Relaxed surfaces of ScTaC2 (R-3m)

Miller indices refer to the conventional cell with roughly a = 3.2 Å, c = 15.8 Å. A slab's termination, or an adsorbate's site, needn't be the most stable one. Unless it was free, the lattice is the bulk crystal's, which may come from another functional.

A (10-14) slab (8 C, 4 Sc and 4 Ta atoms), relaxed in RPBE:
16
Lattice="3.2161 0 0 0 6.501 0 0 0 21.854" pbc="T T F"
C 0 3.454 7.434
C 0 0.016 7.534
Sc 1.608 1.726 7.494
Ta 1.608 4.955 7.656
C 1.608 5.003 9.734
Ta 0 0.105 9.785
C 1.608 1.626 9.83
Sc 0 3.3 9.814
C 0 0.102 12.024
Sc 1.608 4.929 12.04
Ta 1.608 1.622 12.069
C 0 3.225 12.12
Ta 0 3.274 14.198
C 1.608 1.712 14.32
Sc 0 0.002 14.36
C 1.608 4.775 14.42

A (10-14) slab with H added as an adsorbate (16 C, 1 H, 8 Sc and 8 Ta atoms), relaxed in RPBE with the first 16 atoms held:
33
Lattice="6.4323 0 0 0 6.501 0 0 0 21.854" pbc="T T F"
Sc 1.608 1.726 6.244
Sc 4.824 1.726 6.244
C 0 3.454 6.184
C 3.216 3.454 6.184
C 0 0.016 6.284
C 3.216 0.016 6.284
Ta 1.608 4.955 6.406
Ta 4.824 4.955 6.406
Ta 0 0.105 8.535
Ta 3.216 0.105 8.535
C 1.608 5.003 8.484
C 4.824 5.003 8.484
C 1.608 1.626 8.58
C 4.824 1.626 8.58
Sc 0 3.3 8.564
Sc 3.216 3.3 8.564
C 3.22 0.097 10.787
C 6.429 0.097 10.788
Ta 1.608 1.622 10.816
Ta 4.824 1.617 10.776
Sc 1.608 4.945 10.805
Sc 4.824 4.928 10.785
C 0.002 3.226 10.886
C 3.214 3.226 10.885
Ta 3.258 3.225 12.94
Ta 6.39 3.225 12.94
Sc 3.24 0.012 13.087
Sc 6.409 0.012 13.087
C 1.608 1.702 13.06
C 4.824 1.71 13.101
C 4.824 4.764 13.16
C 1.608 4.781 13.285
H 1.61 5.241 14.317
